Relaxed surfaces of CsAs2Ir8Al4Zn2 (P4/mmm)

Miller indices refer to the conventional cell with roughly a = 4.2 Å, c = 16.2 Å. A slab's termination, or an adsorbate's site, needn't be the most stable one. Unless it was free, the lattice is the bulk crystal's, which may come from another functional.

A (001) slab (8 Al, 4 As, 2 Cs, 16 Ir and 4 Zn atoms), relaxed in r2SCAN:
34
Lattice="5.8756 0 0 0 5.8756 0 0 0 32.7954" pbc="T T F"
Cs 2.938 0 8.472
As 0 0 10.377
As 2.938 2.938 10.377
Ir 1.46 1.478 11.74
Ir 4.416 1.478 11.74
Ir 1.46 4.398 11.74
Ir 4.416 4.398 11.74
Zn 2.938 0 13.222
Zn 0 2.938 13.248
Al 0 0 13.366
Al 2.938 2.938 13.366
Ir 1.47 1.467 14.888
Ir 4.405 1.467 14.888
Ir 1.47 4.408 14.888
Ir 4.405 4.408 14.888
Al 0 0 16.398
Al 2.938 0 16.401
Al 0 2.938 16.395
Al 2.938 2.938 16.398
Ir 1.467 1.47 17.907
Ir 4.408 1.47 17.907
Ir 1.467 4.405 17.907
Ir 4.408 4.405 17.907
Al 0 0 19.429
Al 2.938 2.938 19.429
Zn 2.938 0 19.547
Zn 0 2.938 19.573
Ir 1.478 1.46 21.056
Ir 4.398 1.46 21.056
Ir 1.478 4.416 21.056
Ir 4.398 4.416 21.056
As 0 0 22.418
As 2.938 2.938 22.418
Cs 0 2.938 24.323

A (101) slab (12 Al, 6 As, 3 Cs, 24 Ir and 6 Zn atoms), relaxed in r2SCAN with the first 21 atoms held:
51
Lattice="4.1547 0 0 0 16.933 0 0 0 29.0616" pbc="T T F"
Ir 0 1.918 12.218
Ir 2.077 11.447 12.486
Zn 2.077 3.367 12.584
As 0 12.75 12.816
Ir 0 4.965 12.989
Al 2.077 6.428 13.359
Ir 0 7.891 13.729
As 0 0.106 13.902
Zn 2.077 9.488 14.134
Ir 2.077 1.409 14.232
Ir 0 10.937 14.5
Al 0 2.984 14.63
Ir 2.077 4.455 15.003
Al 0 5.918 15.373
Cs 2.077 14.385 15.373
Ir 2.077 7.381 15.743
Al 0 8.852 16.115
Ir 0 0.899 16.245
Ir 2.077 10.428 16.514
Zn 2.077 2.348 16.612
As 0 11.73 16.844
Zn 2.077 4.733 8.244
Ir 0 3.347 8.42
Ir 0 6.053 9.014
Al 2.077 7.517 9.266
As 0 1.337 9.811
Ir 0 8.936 9.759
Zn 2.077 10.487 9.828
Ir 2.077 2.597 10.159
Ir 0 11.653 10.62
Al 0 4.109 10.675
Ir 2.077 5.532 11.006
Cs 2.077 15.472 11.087
Al 0 6.976 11.323
Ir 2.077 8.385 11.735
Al 0 9.814 12.136
Ir 0 3.94 16.996
Al 2.077 5.377 17.382
Ir 0 6.834 17.732
Zn 2.077 8.406 18.064
Ir 2.077 0.579 18.28
As 0 16.331 18.284
Ir 0 9.874 18.513
Al 0 2.026 18.842
Ir 2.077 3.441 18.986
Al 0 4.8 19.579
Cs 2.077 13.063 19.59
Ir 2.077 6.281 19.697
Al 0 7.545 20.275
Ir 2.077 9.079 20.401
As 0 10.065 21.024

A (113) slab (16 Al, 8 As, 4 Cs, 32 Ir and 8 Zn atoms), relaxed in r2SCAN with the first 26 atoms held:
68
Lattice="5.8756 0 0 2.9378 18.6318 0 0 0 26.7334" pbc="T T F"
Ir 4.407 10.635 11.685
Ir 7.345 10.635 11.685
Zn 2.938 1.671 11.873
Al 5.876 1.786 11.935
Cs 2.938 14.463 12.073
Al 2.938 8.508 12.21
Zn 5.876 8.623 12.272
Ir 4.407 18.291 12.46
Ir 7.345 18.291 12.46
Ir 1.469 6.476 12.786
Ir 4.407 6.476 12.786
As 5.876 16.412 13.119
Al 2.938 4.452 13.367
Al 5.876 4.452 13.367
As 2.938 11.124 13.614
Ir 1.469 2.428 13.947
Ir 4.407 2.428 13.947
Ir 1.469 9.245 14.273
Ir 4.407 9.245 14.273
Zn 5.876 0.281 14.462
Al 2.938 0.396 14.523
Cs 5.876 13.073 14.661
Al 5.876 7.118 14.798
Zn 2.938 7.233 14.86
Ir 4.407 16.901 15.049
Ir 7.345 16.901 15.049
As 2.938 13.31 8.269
Al 5.876 7.117 8.357
Ir 1.513 5.224 8.881
Ir 4.362 5.224 8.881
Zn 5.876 3.144 8.976
Cs 5.876 15.994 8.992
Al 2.938 3.176 9.214
Ir 4.542 11.993 9.328
Ir 7.209 11.993 9.328
Al 5.876 9.823 9.529
Zn 2.938 9.999 9.525
Ir 1.444 1.263 9.96
Ir 4.431 1.263 9.96
Ir 1.497 7.934 10.171
Ir 4.378 7.934 10.171
As 2.938 17.969 10.436
Al 2.938 5.898 10.763
Al 5.876 5.874 10.787
As 5.876 12.597 11.263
Ir 1.466 3.832 11.366
Ir 4.409 3.832 11.366
Ir 1.466 5.079 15.372
Ir 4.41 5.079 15.372
As 2.938 14.961 15.463
Al 5.876 2.969 15.926
Al 2.938 3.063 15.97
As 5.876 9.529 16.323
Ir 1.463 0.963 16.552
Ir 4.413 0.963 16.552
Ir 1.525 7.659 16.784
Ir 4.35 7.659 16.784
Zn 5.876 17.54 17.199
Al 2.938 17.734 17.264
Ir 4.26 15.56 17.421
Ir 7.491 15.56 17.421
Al 2.938 5.563 17.55
Zn 5.876 5.86 17.71
Cs 2.938 11.566 17.73
Ir 1.349 3.643 17.865
Ir 4.527 3.643 17.865
Al 2.938 1.796 18.348
As 5.876 14.244 18.46

A (201) slab (20 Al, 10 As, 5 Cs, 40 Ir and 10 Zn atoms), relaxed in r2SCAN with the first 32 atoms held:
85
Lattice="4.1547 0 0 0 33.0927 0 0 0 26.4068" pbc="T T F"
Zn 2.077 11.014 11.4
Al 0 27.431 11.384
Ir 0 12.497 11.588
Ir 2.077 29.043 11.588
As 0 30.377 11.756
Cs 2.077 16.025 12.034
As 0 1.673 12.312
Ir 2.077 3.006 12.481
Ir 0 19.553 12.481
Al 0 4.619 12.685
Zn 2.077 21.036 12.668
Ir 2.077 6.124 12.875
Ir 0 22.67 12.875
Al 0 7.621 13.065
Al 2.077 24.168 13.065
Ir 2.077 9.118 13.254
Ir 0 25.665 13.254
Al 0 10.624 13.445
Zn 2.077 27.299 13.461
Ir 2.077 12.236 13.649
Ir 0 28.782 13.649
As 0 13.569 13.817
Cs 2.077 32.31 14.095
As 0 17.958 14.373
Ir 0 2.746 14.541
Ir 2.077 19.292 14.541
Zn 2.077 4.229 14.729
Al 0 20.904 14.745
Ir 0 5.863 14.936
Ir 2.077 22.41 14.936
Al 2.077 7.36 15.125
Al 0 23.907 15.125
As 0 2.794 7.961
Zn 2.077 21.858 8.216
Al 0 5.382 8.405
Ir 2.077 3.845 8.468
Ir 0 20.508 8.539
Al 0 8.194 8.739
Ir 2.077 6.715 8.82
Ir 0 23.262 8.802
Al 2.077 24.755 8.873
Al 0 11.011 9.107
Zn 2.077 27.788 9.071
Ir 2.077 9.609 9.176
Ir 0 26.229 9.172
As 0 13.646 9.336
Ir 2.077 12.509 9.516
Ir 0 29.062 9.681
Cs 2.077 32.966 9.682
As 0 18.677 10.175
Ir 0 3.297 10.432
Ir 2.077 19.978 10.353
Zn 2.077 4.816 10.697
Al 0 21.535 10.69
Ir 0 6.418 10.834
Ir 2.077 22.998 10.837
Al 2.077 7.902 11.008
Al 0 24.475 10.974
Ir 0 9.381 11.208
Ir 2.077 25.926 11.212
Ir 0 8.827 15.298
Ir 2.077 25.362 15.292
Zn 2.077 10.426 15.433
Al 0 26.847 15.435
Ir 0 11.942 15.699
Ir 2.077 28.442 15.762
As 0 29.811 15.902
Cs 2.077 15.366 16.43
Ir 0 19.283 16.445
Ir 2.077 2.675 16.602
As 0 1.491 16.745
Al 0 4.18 16.975
Ir 2.077 5.617 16.952
Zn 2.077 20.564 17.048
Ir 0 22.137 16.951
Al 2.077 23.62 17.238
Ir 2.077 8.523 17.317
Ir 0 25.121 17.321
Al 0 7.036 17.385
Ir 0 27.959 17.542
Al 0 9.859 17.725
Ir 2.077 11.396 17.664
Zn 2.077 26.584 17.842
As 0 12.452 18.167
Cs 2.077 31.647 18.225

A (203) slab (24 Al, 12 As, 6 Cs, 48 Ir and 12 Zn atoms), relaxed in r2SCAN with the first 44 atoms held:
102
Lattice="4.1547 0 0 0 35.1172 0 0 0 29.8695" pbc="T T F"
As 0 13.279 12.446
Ir 2.077 1.85 12.551
Ir 0 19.409 12.551
Ir 0 8.347 12.796
Ir 2.077 25.905 12.796
Al 0 3.369 13.128
Zn 2.077 20.806 13.082
Cs 2.077 32.905 13.231
Al 0 27.324 13.334
Zn 2.077 9.887 13.381
Ir 2.077 4.788 13.667
Ir 0 22.346 13.667
Ir 0 11.285 13.911
Ir 2.077 28.843 13.911
As 0 17.415 14.016
Al 0 6.199 14.202
Al 2.077 23.757 14.202
As 0 30.1 14.388
Ir 0 1.113 14.493
Ir 2.077 18.671 14.493
Ir 2.077 7.61 14.738
Ir 0 25.168 14.738
Zn 2.077 2.51 15.024
Al 0 20.191 15.07
Cs 2.077 14.609 15.173
Al 0 9.028 15.276
Zn 2.077 26.709 15.323
Ir 0 4.051 15.609
Ir 2.077 21.609 15.609
Ir 2.077 10.548 15.853
Ir 0 28.106 15.853
As 0 34.236 15.958
Al 2.077 5.461 16.144
Al 0 23.02 16.144
As 0 11.804 16.33
Ir 2.077 0.375 16.435
Ir 0 17.934 16.435
Ir 0 6.872 16.68
Ir 2.077 24.431 16.68
Al 0 1.895 17.012
Zn 2.077 19.331 16.966
Cs 2.077 31.431 17.115
Al 0 25.849 17.218
Zn 2.077 8.413 17.265
As 0 2.819 8.095
Ir 2.077 3.722 8.84
Ir 0 21.259 8.943
Zn 2.077 22.651 8.941
Al 0 5.237 9.131
Cs 2.077 34.8 9.179
Ir 0 23.883 9.845
Ir 2.077 6.41 9.865
As 0 19.103 10.092
As 0 31.24 10.126
Al 0 7.872 10.167
Al 2.077 25.302 10.239
Ir 0 2.685 10.608
Ir 2.077 20.317 10.588
Ir 2.077 30.566 10.759
Ir 2.077 9.157 10.921
Ir 0 26.622 10.91
Cs 2.077 16.239 11.142
Zn 2.077 28.089 11.146
Zn 2.077 4.063 11.245
Al 0 10.598 11.3
Al 0 21.76 11.272
Ir 0 5.575 11.748
Ir 2.077 23.139 11.763
As 0 0.644 12.01
Ir 0 29.404 11.956
Ir 2.077 11.988 12.059
Al 2.077 6.988 12.264
Al 0 24.536 12.255
Ir 2.077 3.314 17.53
Ir 0 20.866 17.536
Ir 0 9.794 17.808
Ir 2.077 27.326 17.859
Al 0 4.665 18.101
Al 2.077 22.241 18.071
As 0 16.234 18.299
As 0 28.632 18.314
Ir 0 35.024 18.282
Ir 2.077 17.407 18.437
Ir 2.077 6.068 18.582
Ir 0 23.631 18.57
Al 0 7.445 19.077
Zn 2.077 1 19.188
Cs 2.077 12.953 19.2
Al 0 18.755 19.187
Zn 2.077 25.132 19.331
Ir 0 2.539 19.445
Ir 2.077 20.131 19.463
Ir 0 26.449 19.533
Ir 2.077 8.883 19.768
Al 2.077 3.897 20.078
Al 0 21.4 20.197
As 0 10.104 20.261
Ir 0 5.319 20.501
Ir 2.077 22.854 20.489
Al 0 24.234 20.972
Zn 2.077 6.542 21.42
Ir 0 7.939 21.406

A (201) slab (20 Al, 10 As, 5 Cs, 40 Ir and 10 Zn atoms), relaxed in r2SCAN with the first 35 atoms held:
85
Lattice="4.1547 0 0 0 33.0927 0 0 0 28.0213" pbc="T T F"
Cs 2.077 16.025 12.034
As 0 1.673 12.312
Ir 2.077 3.006 12.481
Ir 0 19.553 12.481
Al 0 4.619 12.685
Zn 2.077 21.036 12.668
Ir 2.077 6.124 12.875
Ir 0 22.67 12.875
Al 0 7.621 13.065
Al 2.077 24.168 13.065
Ir 2.077 9.118 13.254
Ir 0 25.665 13.254
Al 0 10.624 13.445
Zn 2.077 27.299 13.461
Ir 2.077 12.236 13.649
Ir 0 28.782 13.649
As 0 13.569 13.817
Cs 2.077 32.31 14.095
As 0 17.958 14.373
Ir 0 2.746 14.541
Ir 2.077 19.292 14.541
Zn 2.077 4.229 14.729
Al 0 20.904 14.745
Ir 0 5.863 14.936
Ir 2.077 22.41 14.936
Al 2.077 7.36 15.125
Al 0 23.907 15.125
Ir 0 8.858 15.315
Ir 2.077 25.404 15.315
Zn 2.077 10.492 15.522
Al 0 26.909 15.505
Ir 0 11.975 15.709
Ir 2.077 28.522 15.709
As 0 29.855 15.878
Cs 2.077 15.503 16.156
As 0 2.788 7.958
Al 0 5.375 8.395
Ir 2.077 3.836 8.46
Al 0 8.173 8.738
Ir 2.077 6.697 8.815
Al 0 10.97 9.101
Ir 2.077 9.586 9.18
As 0 13.579 9.344
Ir 2.077 12.441 9.561
Cs 2.077 33.076 9.757
As 0 19.025 10.013
Ir 0 3.302 10.429
Al 0 21.635 10.444
Ir 2.077 20.089 10.463
Zn 2.077 4.809 10.695
Ir 0 6.406 10.833
Al 0 24.472 10.815
Ir 2.077 22.985 10.863
Al 2.077 7.883 11.008
Ir 0 9.357 11.207
Ir 2.077 25.897 11.237
Al 0 27.336 11.21
As 0 30.01 11.427
Zn 2.077 10.934 11.474
Ir 0 12.456 11.593
Ir 2.077 28.838 11.587
Ir 0 19.297 16.446
As 0 1.193 16.468
Ir 2.077 2.537 16.651
Al 0 4.166 16.762
Ir 2.077 5.626 16.981
Ir 0 22.156 16.956
Zn 2.077 20.583 17.058
Al 0 7.075 17.216
Al 2.077 23.642 17.237
Ir 0 25.148 17.333
Ir 2.077 8.547 17.352
Al 0 10.001 17.507
Ir 0 28.058 17.557
Ir 2.077 11.57 17.824
Zn 2.077 26.654 17.815
As 0 12.868 18.008
Cs 2.077 31.789 18.352
Ir 0 2.542 18.516
Ir 0 5.335 19.018
Zn 2.077 3.795 19.17
Al 2.077 6.799 19.326
Ir 0 8.284 19.392
Ir 0 11.054 19.646
Zn 2.077 9.695 19.976

A (100) slab (12 Al, 6 As, 3 Cs, 24 Ir and 6 Zn atoms), relaxed in r2SCAN with the first 17 atoms held:
51
Lattice="4.1547 0 0 0 16.4154 0 0 0 26.7667" pbc="T T F"
As 0 2.212 12.345
Ir 2.077 3.556 12.345
Al 0 5.181 12.345
Ir 2.077 6.699 12.345
Al 0 8.208 12.345
Ir 2.077 9.717 12.345
Al 0 11.234 12.345
Ir 2.077 12.859 12.345
As 0 14.203 12.345
Cs 2.077 0 14.422
Ir 0 3.556 14.422
Zn 2.077 5.051 14.422
Ir 0 6.699 14.422
Al 2.077 8.208 14.422
Ir 0 9.717 14.422
Zn 2.077 11.365 14.422
Ir 0 12.859 14.422
As 0 2.776 7.889
As 0 13.64 7.889
Al 0 5.391 7.992
Al 0 8.208 7.981
Al 0 11.025 7.992
Ir 2.077 6.753 8.244
Ir 2.077 9.662 8.244
Ir 2.077 3.873 8.257
Ir 2.077 12.542 8.257
Cs 2.077 0 9.873
Ir 0 3.592 10.275
Zn 2.077 5.12 10.349
Ir 0 6.72 10.284
Al 2.077 8.208 10.271
Ir 0 9.696 10.284
Zn 2.077 11.296 10.349
Ir 0 12.823 10.275
Al 0 5.257 16.45
Al 0 11.159 16.45
As 0 2.274 16.54
Ir 2.077 3.627 16.548
Ir 2.077 6.731 16.483
Al 0 8.208 16.536
Ir 2.077 9.684 16.483
Ir 2.077 12.788 16.548
As 0 14.142 16.54
Ir 0 3.875 18.397
Ir 0 12.54 18.397
Ir 0 6.714 18.54
Ir 0 9.702 18.54
Cs 2.077 0 18.68
Al 2.077 8.208 18.653
Zn 2.077 5.202 18.881
Zn 2.077 11.214 18.881

A (113) slab (16 Al, 8 As, 4 Cs, 32 Ir and 8 Zn atoms), relaxed in r2SCAN with the first 28 atoms held:
68
Lattice="5.8756 0 0 2.9378 18.6318 0 0 0 26.4855" pbc="T T F"
Ir 1.469 2.428 11.359
Ir 4.407 2.428 11.359
Ir 1.469 9.245 11.685
Ir 4.407 9.245 11.685
Zn 5.876 0.281 11.873
Al 2.938 0.396 11.935
Cs 5.876 13.073 12.073
Al 5.876 7.118 12.21
Zn 2.938 7.233 12.272
Ir 4.407 16.901 12.46
Ir 7.345 16.901 12.46
Ir 1.469 5.087 12.786
Ir 4.407 5.087 12.786
As 2.938 15.022 13.119
Al 2.938 3.062 13.367
Al 5.876 3.062 13.367
As 5.876 9.734 13.614
Ir 1.469 1.038 13.947
Ir 4.407 1.038 13.947
Ir 1.469 7.856 14.273
Ir 4.407 7.856 14.273
Zn 5.876 17.523 14.462
Al 2.938 17.638 14.523
Cs 2.938 11.683 14.661
Al 2.938 5.729 14.798
Zn 5.876 5.844 14.86
Ir 4.407 15.511 15.049
Ir 7.345 15.511 15.049
Al 2.938 5.687 8.293
Al 5.876 5.68 8.303
As 5.876 11.968 8.254
Ir 1.481 3.788 8.839
Ir 4.395 3.788 8.839
Zn 2.938 1.653 8.969
Cs 2.938 14.617 8.956
Al 5.876 1.778 9.191
Ir 4.279 10.654 9.328
Ir 7.472 10.654 9.328
Al 2.938 8.51 9.528
Zn 5.876 8.675 9.546
Ir 4.403 18.454 9.969
Ir 7.348 18.454 9.969
Ir 1.464 6.575 10.135
Ir 4.412 6.575 10.135
As 5.876 16.56 10.433
Al 2.938 4.477 10.789
Al 5.876 4.46 10.771
As 2.938 11.211 11.269
Ir 1.476 3.685 15.367
Ir 4.399 3.685 15.367
As 5.876 13.577 15.492
Al 2.938 1.591 15.925
Al 5.876 1.67 15.971
As 2.938 8.113 16.326
Ir 4.352 18.267 16.529
Ir 7.399 18.267 16.529
Ir 1.435 6.229 16.79
Ir 4.44 6.229 16.79
Zn 2.938 16.205 17.197
Al 5.876 16.429 17.184
Ir 4.562 14.229 17.435
Ir 7.19 14.229 17.435
Al 5.876 4.186 17.531
Zn 2.938 4.387 17.714
Cs 5.876 10.178 17.691
Ir 1.525 2.243 17.805
Ir 4.351 2.243 17.805
As 2.938 12.888 18.429

A (112) slab (16 Al, 8 As, 4 Cs, 32 Ir and 8 Zn atoms), relaxed in r2SCAN:
68
Lattice="5.8756 0 0 0 17.4353 0 0 0 26.8055" pbc="T T F"
Zn 0 3.74 8.202
Al 2.938 3.717 8.358
As 0 12.782 8.432
Ir 1.451 8.716 8.567
Ir 4.425 8.716 8.567
Cs 2.938 15.514 8.714
Al 0 6.819 9.138
Al 2.938 6.842 9.061
Ir 1.447 1.968 9.239
Ir 4.429 1.968 9.239
Ir 1.609 11.61 9.62
Ir 4.266 11.61 9.62
As 0 0.101 9.919
Ir 1.479 4.93 9.99
Ir 4.397 4.93 9.99
Al 2.938 9.532 10.337
Zn 0 9.779 10.38
Zn 2.938 2.862 11.046
Al 0 3.001 10.999
Ir 1.464 7.636 11.167
Ir 4.412 7.636 11.167
As 2.938 12.507 11.437
Ir 1.469 0.88 11.821
Ir 4.407 0.88 11.821
Cs 0 14.471 11.897
Al 0 5.727 11.967
Al 2.938 5.736 11.968
Ir 1.49 10.641 12.282
Ir 4.385 10.641 12.282
As 2.938 16.548 12.699
Ir 1.468 3.86 12.911
Ir 4.408 3.86 12.911
Al 0 8.607 13.043
Zn 2.938 8.701 13.105
Zn 0 1.804 13.701
Al 2.938 1.898 13.763
Ir 1.47 6.645 13.894
Ir 4.405 6.645 13.894
As 0 11.392 14.107
Ir 1.447 17.3 14.524
Ir 4.428 17.3 14.524
Al 0 4.769 14.837
Al 2.938 4.778 14.838
Cs 2.938 13.469 14.908
Ir 1.469 9.625 14.985
Ir 4.406 9.625 14.985
As 0 15.433 15.368
Ir 1.474 2.87 15.638
Ir 4.402 2.87 15.638
Al 2.938 7.504 15.807
Zn 0 7.643 15.76
Zn 2.938 0.726 16.425
Al 0 0.973 16.468
Ir 1.459 5.575 16.815
Ir 4.417 5.575 16.815
As 2.938 10.404 16.887
Ir 1.328 16.33 17.185
Ir 4.547 16.33 17.185
Ir 1.491 8.537 17.566
Ir 4.385 8.537 17.566
Al 0 3.663 17.744
Al 2.938 3.686 17.668
Cs 0 12.426 18.092
Ir 1.487 1.789 18.238
Ir 4.389 1.789 18.238
Al 0 6.789 18.448
As 2.938 15.158 18.373
Zn 2.938 6.765 18.604

A (213) slab (24 Al, 12 As, 6 Cs, 48 Ir and 12 Zn atoms), relaxed in r2SCAN with the first 38 atoms held:
102
Lattice="9.2901 0 0 -1.858 17.336 0 0 0 27.1577" pbc="T T F"
Ir 7.432 15.462 11.709
Ir 4.645 12.188 11.839
Ir 1.858 9.031 11.93
Ir 8.361 5.757 12.061
Zn 2.787 14.047 12.189
As 5.574 17.034 12.156
Cs 0.929 2.091 12.325
Al 0 10.759 12.325
As 3.716 4.484 12.493
Zn 6.503 7.471 12.46
Ir 0.929 15.761 12.588
Ir 7.432 12.487 12.719
Ir 4.645 9.33 12.81
Ir 1.858 6.056 12.941
Al 5.574 14.222 13.111
Al 2.787 11.058 13.204
Al 0 7.893 13.298
Ir 3.716 16.06 13.468
Ir 0.929 12.785 13.599
Ir 7.432 9.629 13.69
Ir 4.645 6.354 13.82
As 3.716 0.295 13.916
Zn -0.929 14.644 13.949
Cs 6.503 2.688 14.084
Al 5.574 11.356 14.084
Zn 2.787 8.068 14.219
As 0 5.082 14.253
Ir 6.503 16.358 14.348
Ir 3.716 13.084 14.479
Ir 0.929 9.927 14.569
Ir 7.432 6.653 14.7
Al 1.858 14.82 14.87
Al -0.929 11.655 14.964
Al 5.574 8.491 15.057
Ir 0 16.657 15.227
Ir 3.716 10.226 15.449
Ir 6.503 13.383 15.358
Ir 0.929 6.952 15.58
Cs 8.556 0.745 8.42
Ir 2.853 10.871 8.482
Ir 5.726 13.982 8.469
Zn 0.969 12.711 8.583
As 3.847 15.482 8.567
As 1.832 3.697 8.864
Ir 6.701 4.703 8.868
Zn 4.684 6.295 8.911
Al 7.311 9.669 8.886
Ir 5.549 11.344 9.155
Ir -0.968 14.323 9.243
Ir 2.88 8.101 9.421
Al 3.666 12.96 9.512
Ir -0.09 4.748 9.605
Al 0.96 9.814 9.666
Al 7.44 6.774 9.792
Ir 1.933 14.741 9.904
Ir -0.867 11.537 9.997
Ir 5.602 8.421 10.111
Cs 4.592 1.389 10.306
Ir 2.787 5.269 10.29
As 0.007 16.292 10.293
Zn 0.889 6.901 10.556
Al 3.776 10.13 10.559
Zn 6.533 13.305 10.594
Ir 4.69 15.159 10.843
As 7.405 3.781 10.944
Ir -0.896 8.727 10.994
Ir 1.868 11.871 10.984
Ir 5.548 5.447 11.228
Al 6.509 10.462 11.398
Al 0.031 13.582 11.366
Al 3.745 7.316 11.588
As 0.006 0.96 15.471
Zn 4.659 15.232 15.709
Zn -0.927 8.751 15.826
Al 1.855 11.936 15.864
Cs 2.82 3.37 16.104
As 5.567 5.771 16.102
Ir 2.732 16.932 16.133
Ir 6.487 10.562 16.296
Ir -0.02 13.671 16.263
Ir 3.678 7.334 16.487
Al 4.594 12.315 16.636
Al 7.428 15.25 16.851
Al 1.911 9.191 16.983
Ir 5.673 17.202 17.029
Ir 2.725 14.066 17.147
Ir 6.552 7.733 17.224
Ir -0.046 10.834 17.316
As 5.668 1.221 17.497
Zn 0.863 15.825 17.538
Ir 0.735 0.101 17.558
Al 7.466 12.566 17.687
As 1.774 6.621 17.847
Cs 8.205 4.091 18.028
Ir -0.123 8.133 18.01
Zn 4.596 9.198 17.966
Ir 2.907 11.186 18.04
Ir 5.52 14.145 17.988
Al 3.864 15.951 18.212
Al 1.054 12.776 18.348
Al 7.262 9.845 18.61
Ir 5.455 11.544 18.753

A (213) slab (24 Al, 12 As, 6 Cs, 48 Ir and 12 Zn atoms), relaxed in r2SCAN with the first 39 atoms held:
102
Lattice="9.2901 0 0 -1.858 17.336 0 0 0 27.4214" pbc="T T F"
Ir 7.432 12.487 11.709
Ir 4.645 9.33 11.799
Ir 1.858 6.056 11.93
Al 5.574 14.222 12.101
Al 2.787 11.058 12.194
Al 0 7.893 12.287
Ir 3.716 16.06 12.458
Ir 0.929 12.785 12.588
Ir 7.432 9.629 12.679
Ir 4.645 6.354 12.81
As 3.716 0.295 12.905
Zn -0.929 14.644 12.938
Cs 6.503 2.688 13.074
Al 5.574 11.356 13.074
As 0 5.082 13.242
Zn 2.787 8.068 13.209
Ir 6.503 16.358 13.337
Ir 3.716 13.084 13.468
Ir 0.929 9.927 13.559
Ir 7.432 6.653 13.69
Al 1.858 14.82 13.86
Al 5.574 8.491 14.047
Al -0.929 11.655 13.953
Ir 0 16.657 14.217
Ir 6.503 13.383 14.348
Ir 3.716 10.226 14.439
Ir 0.929 6.952 14.569
As 0 0.893 14.665
Zn 4.645 15.242 14.698
Cs 2.787 3.286 14.833
Al 1.858 11.954 14.833
As 5.574 5.679 15.001
Zn -0.929 8.666 14.968
Ir 2.787 16.956 15.097
Ir 0 13.681 15.227
Ir 6.503 10.525 15.318
Ir 3.716 7.25 15.449
Al 7.432 15.417 15.619
Al 4.645 12.253 15.713
Ir 5.639 11.165 8.406
Al 3.831 12.846 8.558
Al 7.335 6.829 8.977
Cs 4.809 1.272 9.139
Ir 1.996 14.564 9.144
Ir 5.592 8.557 9.185
Ir -1.035 11.526 9.173
Zn 6.557 13.475 9.196
As 0.1 16.06 9.311
Al 3.607 10.149 9.475
As 7.328 4.159 9.648
Ir 2.989 5.308 9.585
Zn 0.979 6.916 9.625
Ir 1.866 11.892 9.898
Ir 4.613 14.966 9.944
Ir 5.493 5.545 10.119
Ir -0.821 8.704 10.075
Al -0.056 13.53 10.177
Al 3.689 7.476 10.356
Al 6.548 10.395 10.511
Ir 7.48 15.363 10.665
Ir 1.835 9.045 10.9
Ir 4.668 12.145 10.866
Ir 8.419 5.753 11.028
Cs 0.9 2 11.056
As 5.588 16.936 11.065
Al 0.03 10.78 11.26
Zn 2.79 13.949 11.328
Zn 6.514 7.496 11.442
Ir 0.953 15.759 11.59
As 3.728 4.431 11.652
Al 1.829 9.113 15.794
Ir 5.617 17.229 15.962
As 5.612 1.592 16.204
Ir -0.005 10.825 16.161
Ir 2.761 13.992 16.165
Ir 6.46 7.552 16.313
Zn 4.62 9.405 16.56
Al 7.421 12.571 16.612
Zn 0.976 15.831 16.583
Ir 0.935 0.128 16.884
Cs 8.405 3.975 16.859
As 1.862 6.396 16.87
Ir 5.508 14.306 17.034
Ir 2.725 11.17 17.132
Ir -0.075 7.91 17.224
Al 3.676 15.973 17.37
Al 0.894 12.936 17.5
Ir 3.806 0.653 17.551
Al 7.498 9.769 17.687
Ir -1.016 14.688 17.806
Ir 2.857 8.363 17.918
Ir 5.546 11.412 18.013
Ir 6.306 0.698 18.292
As 1.889 1.714 18.296
Al 3.768 13.042 18.271
Zn 6.47 16.463 18.305
Zn 0.914 9.917 18.544
As 7.311 7.213 18.578
Ir 5.439 8.738 18.685
Ir -0.87 11.788 18.714
Cs 4.454 4.649 18.767
Al 6.603 13.399 19.096
